Relaxed crystal structures

Zn3SnSe5 (P63/mmc), relaxed in r2SCAN+rVV10:
{"group": "P6_3/mmc", "cell": {"a": 4.027, "c": 31.058}, "sites": [["Zn", "2c", "1/3", "2/3", 0.25], ["Zn", "4f", "1/3", "2/3", 0.6336], ["Sn", "2a", 0, 0, 0], ["Se", "2b", 0, 0, 0.25], ["Se", "4f", "1/3", "2/3", 0.1522], ["Se", "4f", "1/3", "2/3", 0.5491]]}

Zn3SnSe5 (C2221), relaxed in r2SCAN+rVV10:
{"group": "C222_1", "cell": {"a": 5.631, "b": 27.89, "c": 5.629}, "sites": [["Zn", "4b", 0, 0.0505, 0.25], ["Zn", "4b", 0, 0.449, 0.25], ["Zn", "4b", 0, 0.2499, 0.25], ["Sn", "4b", 0, 0.8498, 0.25], ["Se", "4a", 0.2517, 0, 0], ["Se", "8c", 0.2711, 0.1018, 0.4779], ["Se", "8c", 0.2709, 0.1989, 0.0207]]}

Zn3SnSe5 (Pm), relaxed in r2SCAN+rVV10:
{"group": "Pm", "cell": {"a": 6.578, "b": 3.931, "c": 66.126, "beta": 91.07}, "sites": [["Zn", "1a", 0.03, 0, 0.007], ["Se", "1a", 0.3853, 0, 0.0035], ["Zn", "1b", 0.4881, 0.5, 0.0219], ["Se", "1b", 0.8675, 0.5, 0.0203], ["Zn", "1b", 0.0023, 0.5, 0.0555], ["Se", "1b", 0.3742, 0.5, 0.0566], ["Zn", "1a", 0.5053, 0, 0.074], ["Se", "1a", 0.8774, 0, 0.0733], ["Zn", "1a", 0.012, 0, 0.108], ["Se", "1a", 0.384, 0, 0.1085], ["Zn", "1b", 0.5157, 0.5, 0.1261], ["Se", "1b", 0.8876, 0.5, 0.1258], ["Zn", "1b", 0.0218, 0.5, 0.1606], ["Se", "1b", 0.3939, 0.5, 0.1607], ["Zn", "1a", 0.5254, 0, 0.1783], ["Se", "1a", 0.8975, 0, 0.1783], ["Zn", "1a", 0.0318, 0, 0.213], ["Se", "1a", 0.4039, 0, 0.2129], ["Zn", "1b", 0.5352, 0.5, 0.2305], ["Se", "1b", 0.9073, 0.5, 0.2307], ["Zn", "1b", 0.0417, 0.5, 0.2654], ["Se", "1b", 0.4138, 0.5, 0.2652], ["Zn", "1a", 0.5451, 0, 0.2829], ["Se", "1a", 0.9172, 0, 0.2831], ["Zn", "1a", 0.0516, 0, 0.3177], ["Se", "1a", 0.4236, 0, 0.3175], ["Zn", "1b", 0.5549, 0.5, 0.3352], ["Se", "1b", 0.927, 0.5, 0.3354], ["Zn", "1b", 0.0615, 0.5, 0.3701], ["Se", "1b", 0.4335, 0.5, 0.3699], ["Zn", "1a", 0.5647, 0, 0.3876], ["Se", "1a", 0.9368, 0, 0.3877], ["Zn", "1a", 0.0714, 0, 0.4223], ["Se", "1a", 0.4434, 0, 0.4223], ["Zn", "1b", 0.5745, 0.5, 0.44], ["Se", "1b", 0.9465, 0.5, 0.4399], ["Zn", "1b", 0.0813, 0.5, 0.4745], ["Se", "1b", 0.4534, 0.5, 0.4748], ["Zn", "1a", 0.5844, 0, 0.4925], ["Se", "1a", 0.9563, 0, 0.4921], ["Zn", "1a", 0.0908, 0, 0.5266], ["Se", "1a", 0.463, 0, 0.5273], ["Zn", "1b", 0.5945, 0.5, 0.5451], ["Se", "1b", 0.9659, 0.5, 0.544], ["Zn", "1b", 0.0929, 0.5, 0.5787], ["Se", "1b", 0.473, 0.5, 0.5802], ["Zn", "1a", 0.6395, 0, 0.5937], ["Se", "1a", 0.9964, 0, 0.597], ["Se", "1a", 0.5944, 0, 0.6357], ["Se", "1b", 0.108, 0.5, 0.6369], ["Sn", "1a", 0.2648, 0, 0.6607], ["Sn", "1b", 0.7719, 0.5, 0.6595], ["Se", "1a", 0.9294, 0, 0.6837], ["Se", "1b", 0.4464, 0.5, 0.6835], ["Se", "1a", 0.6089, 0, 0.7297], ["Se", "1b", 0.11, 0.5, 0.7296], ["Sn", "1a", 0.2801, 0, 0.7534], ["Sn", "1b", 0.7796, 0.5, 0.7533], ["Se", "1a", 0.9503, 0, 0.7769], ["Se", "1b", 0.4503, 0.5, 0.777], ["Se", "1a", 0.625, 0, 0.823], ["Se", "1b", 0.1237, 0.5, 0.823], ["Sn", "1a", 0.2947, 0, 0.8466], ["Sn", "1b", 0.7949, 0.5, 0.8467], ["Se", "1a", -0.034, 0, 0.8704], ["Se", "1b", 0.4644, 0.5, 0.8703], ["Se", "1a", 0.6378, 0, 0.9156], ["Se", "1b", 0.1394, 0.5, 0.9169], ["Sn", "1a", 0.3123, 0, 0.9405], ["Sn", "1b", 0.8037, 0.5, 0.9392], ["Se", "1a", -0.0288, 0, 0.9639], ["Se", "1b", 0.4841, 0.5, 0.9635]]}

Zn3SnSe5 (P3m1), relaxed in r2SCAN+rVV10:
{"group": "P3m1", "cell": {"a": 3.938, "c": 126.835}, "sites": [["Se", "1a", 0, 0, 0], ["Zn", "1b", "1/3", "2/3", 0.0065], ["Se", "1b", "1/3", "2/3", 0.0259], ["Zn", "1c", "2/3", "1/3", 0.0325], ["Se", "1c", "2/3", "1/3", 0.0518], ["Zn", "1a", 0, 0, 0.0584], ["Se", "1a", 0, 0, 0.0776], ["Zn", "1b", "1/3", "2/3", 0.0843], ["Se", "1b", "1/3", "2/3", 0.1035], ["Zn", "1c", "2/3", "1/3", 0.1102], ["Se", "1c", "2/3", "1/3", 0.1294], ["Zn", "1a", 0, 0, 0.136], ["Se", "1a", 0, 0, 0.1553], ["Zn", "1b", "1/3", "2/3", 0.1619], ["Se", "1b", "1/3", "2/3", 0.1812], ["Zn", "1c", "2/3", "1/3", 0.1878], ["Se", "1c", "2/3", "1/3", 0.2071], ["Zn", "1a", 0, 0, 0.2137], ["Se", "1a", 0, 0, 0.233], ["Zn", "1b", "1/3", "2/3", 0.2396], ["Se", "1b", "1/3", "2/3", 0.2589], ["Zn", "1c", "2/3", "1/3", 0.2655], ["Se", "1c", "2/3", "1/3", 0.2847], ["Zn", "1a", 0, 0, 0.2914], ["Se", "1a", 0, 0, 0.3106], ["Zn", "1b", "1/3", "2/3", 0.3173], ["Se", "1b", "1/3", "2/3", 0.3365], ["Zn", "1c", "2/3", "1/3", 0.3431], ["Se", "1c", "2/3", "1/3", 0.3624], ["Zn", "1a", 0, 0, 0.369], ["Se", "1a", 0, 0, 0.3883], ["Zn", "1b", "1/3", "2/3", 0.3949], ["Se", "1b", "1/3", "2/3", 0.4142], ["Zn", "1c", "2/3", "1/3", 0.4208], ["Se", "1c", "2/3", "1/3", 0.4401], ["Zn", "1a", 0, 0, 0.4467], ["Se", "1a", 0, 0, 0.466], ["Zn", "1b", "1/3", "2/3", 0.4726], ["Se", "1b", "1/3", "2/3", 0.4918], ["Zn", "1c", "2/3", "1/3", 0.4985], ["Se", "1c", "2/3", "1/3", 0.5177], ["Zn", "1a", 0, 0, 0.5244], ["Se", "1a", 0, 0, 0.5436], ["Zn", "1b", "1/3", "2/3", 0.5502], ["Se", "1b", "1/3", "2/3", 0.5695], ["Zn", "1c", "2/3", "1/3", 0.5761], ["Se", "1c", "2/3", "1/3", 0.5954], ["Zn", "1a", 0, 0, 0.602], ["Se", "1a", 0, 0, 0.6213], ["Sn", "1b", "1/3", "2/3", 0.6341], ["Se", "1c", "2/3", "1/3", 0.6459], ["Se", "1a", 0, 0, 0.6696], ["Sn", "1b", "1/3", "2/3", 0.6818], ["Se", "1c", "2/3", "1/3", 0.6939], ["Se", "1a", 0, 0, 0.7171], ["Sn", "1b", "1/3", "2/3", 0.7293], ["Se", "1c", "2/3", "1/3", 0.7414], ["Se", "1a", 0, 0, 0.7648], ["Sn", "1b", "1/3", "2/3", 0.7769], ["Se", "1c", "2/3", "1/3", 0.789], ["Se", "1a", 0, 0, 0.8124], ["Sn", "1b", "1/3", "2/3", 0.8245], ["Se", "1c", "2/3", "1/3", 0.8367], ["Se", "1a", 0, 0, 0.86], ["Sn", "1b", "1/3", "2/3", 0.8722], ["Se", "1c", "2/3", "1/3", 0.8843], ["Se", "1a", 0, 0, 0.9076], ["Sn", "1b", "1/3", "2/3", 0.9197], ["Se", "1c", "2/3", "1/3", 0.9319], ["Se", "1a", 0, 0, 0.9548], ["Sn", "1b", "1/3", "2/3", 0.9671], ["Se", "1c", "2/3", "1/3", 0.9791]]}

Zn3SnSe5 (C222), relaxed in r2SCAN+rVV10:
{"group": "C222", "cell": {"a": 16.808, "b": 28.086, "c": 5.61}, "sites": [["Zn", "2a", 0, 0, 0], ["Zn", "2c", 0.5, 0, 0.5], ["Zn", "8l", 0.1667, 0.0994, -0.0046], ["Zn", "8l", 0.3342, 0.0996, 0.5047], ["Zn", "8l", 0.1652, 0.1994, 0.499], ["Zn", "8l", 0.3338, 0.2002, 0.0013], ["Sn", "4f", 0.1662, 0, 0.5], ["Sn", "4g", 0, 0.4, 0], ["Sn", "4g", 0, 0.2, 0], ["Se", "8l", 0.0761, 0.0545, 0.2569], ["Se", "8l", 0.2577, 0.048, 0.7713], ["Se", "8l", 0.4093, 0.0457, 0.2426], ["Se", "8l", 0.08, 0.1451, 0.7285], ["Se", "8l", 0.2503, 0.1496, 0.2507], ["Se", "8l", 0.4188, 0.1544, 0.7296], ["Se", "8l", 0.0806, 0.2543, 0.2726], ["Se", "4k", 0.25, 0.25, 0.7471]]}

Zn3SnSe5 (Pmma), relaxed in r2SCAN+rVV10:
{"group": "Pmma", "cell": {"a": 19.157, "b": 4.045, "c": 5.768}, "sites": [["Sn", "2a", 0, 0, 0], ["Se", "4i", 0.1462, 0, 0.1683], ["Se", "4j", 0.0436, 0.5, 0.6451], ["Zn", "4j", 0.1526, 0.5, 0.4073], ["Zn", "2e", 0.25, 0, 0.9219], ["Se", "2f", 0.25, 0.5, 0.6789]]}

Zn3SnSe5 (P21), relaxed in r2SCAN+rVV10:
{"group": "P2_1", "cell": {"a": 7.944, "b": 6.532, "c": 17.219, "beta": 96.65}, "sites": [["Zn", "2a", 0.0157, 0.0001, 0.0665], ["Zn", "2a", 0.5179, 0, 0.0666], ["Sn", "2a", 0.2833, 0.5006, 0.1314], ["Sn", "2a", 0.8172, 0.0028, 0.2686], ["Zn", "2a", 0.0807, 0.5023, 0.3317], ["Zn", "2a", 0.5852, 0.5012, 0.3329], ["Zn", "2a", 0.1143, -0.0051, 0.4662], ["Zn", "2a", 0.6186, -0.0053, 0.4655], ["Se", "2a", 0.996, 0.3769, 0.0682], ["Se", "2a", 0.5384, 0.3768, 0.068], ["Se", "2a", 0.2848, 0.8908, 0.1388], ["Se", "2a", 0.783, 0.8515, 0.1311], ["Se", "2a", 0.8139, 0.3922, 0.2586], ["Se", "2a", 0.3174, 0.3528, 0.2693], ["Se", "2a", 0.1047, 0.8772, 0.3309], ["Se", "2a", 0.5606, 0.8765, 0.3305], ["Se", "2a", 0.1167, 0.3703, 0.4655], ["Se", "2a", 0.6164, 0.3704, 0.467]]}

Zn3SnSe5 (P3m1), relaxed in r2SCAN+rVV10:
{"group": "P3m1", "cell": {"a": 7.872, "c": 31.941}, "sites": [["Se", "1a", 0, 0, 0], ["Se", "3d", 0.4928, 0.5072, 0.001], ["Sn", "1c", "2/3", "1/3", 0.0281], ["Zn", "3d", 0.1591, 0.8409, 0.0306], ["Se", "1c", "2/3", "1/3", 0.1106], ["Se", "3d", 0.1674, 0.8326, 0.1078], ["Zn", "1b", "1/3", "2/3", 0.1349], ["Zn", "3d", 0.8386, 0.1614, 0.1352], ["Se", "1b", "1/3", "2/3", 0.2113], ["Se", "3d", 0.833, 0.167, 0.2114], ["Zn", "1a", 0, 0, 0.2379], ["Zn", "3d", 0.4995, 0.5005, 0.238], ["Se", "1a", 0, 0, 0.3141], ["Se", "3d", 0.4999, 0.5001, 0.3142], ["Zn", "1c", "2/3", "1/3", 0.3406], ["Zn", "3d", 0.1665, 0.8335, 0.3409], ["Se", "1c", "2/3", "1/3", 0.4168], ["Se", "3d", 0.1661, 0.8339, 0.4171], ["Zn", "1b", "1/3", "2/3", 0.4429], ["Zn", "3d", 0.8327, 0.1673, 0.4439], ["Se", "1b", "1/3", "2/3", 0.519], ["Se", "3d", 0.8315, 0.1685, 0.5202], ["Zn", "1a", 0, 0, 0.5433], ["Zn", "3d", 0.4973, 0.5027, 0.5476], ["Se", "1a", 0, 0, 0.62], ["Se", "3d", 0.5049, 0.4951, 0.6233], ["Zn", "1c", "2/3", "1/3", 0.6798], ["Sn", "3d", 0.1673, 0.8327, 0.6698], ["Se", "1b", "1/3", "2/3", 0.717], ["Se", "3d", 0.8347, 0.1653, 0.7152], ["Se", "1a", 0, 0, 0.8087], ["Se", "3d", 0.4997, 0.5003, 0.8084], ["Sn", "1c", "2/3", "1/3", 0.8566], ["Sn", "3d", 0.166, 0.834, 0.8568], ["Se", "1b", "1/3", "2/3", 0.9049], ["Se", "3d", 0.8327, 0.1673, 0.9049]]}

Zn3SnSe5 (R3m), relaxed in r2SCAN+rVV10:
{"group": "R3m", "cell": {"a": 7.877, "c": 48.365}, "sites": [["Se", "3a", 0, 0, 0.001], ["Se", "9b", 0.4932, 0.5068, 0.0023], ["Sn", "3a", 0, 0, 0.6869], ["Zn", "9b", 0.1586, 0.8414, 0.0216], ["Se", "3a", 0, 0, 0.7412], ["Se", "9b", 0.1668, 0.8332, 0.0726], ["Zn", "3a", 0, 0, 0.4231], ["Zn", "9b", 0.8382, 0.1618, 0.0909], ["Se", "3a", 0, 0, 0.4735], ["Se", "9b", 0.8312, 0.1688, 0.1412], ["Zn", "3a", 0, 0, 0.1563], ["Zn", "9b", 0.4966, 0.5034, 0.1593], ["Se", "3a", 0, 0, 0.2069], ["Se", "9b", 0.5052, 0.4948, 0.2093], ["Sn", "9b", 0.1674, 0.8326, 0.2397], ["Se", "3a", 0, 0, 0.6042], ["Se", "9b", 0.836, 0.164, 0.2699], ["Zn", "3a", 0, 0, 0.9148]]}

Zn3SnSe5 (P-421m), relaxed in r2SCAN+rVV10:
{"group": "P-42_1m", "cell": {"a": 5.631, "c": 27.9}, "sites": [["Zn", "2a", 0, 0, 0], ["Zn", "2c", 0, 0.5, 0.5005], ["Zn", "4d", 0, 0, 0.1995], ["Zn", "4d", 0, 0, 0.3987], ["Sn", "2c", 0, 0.5, 0.0998], ["Sn", "2c", 0, 0.5, 0.7007], ["Se", "4e", 0.2285, 0.7285, 0.3477], ["Se", "4e", 0.2292, 0.7292, 0.9489], ["Se", "4e", 0.2513, 0.7513, 0.5506], ["Se", "4e", 0.2708, 0.7708, 0.1485], ["Se", "4e", 0.2708, 0.7708, 0.7494]]}
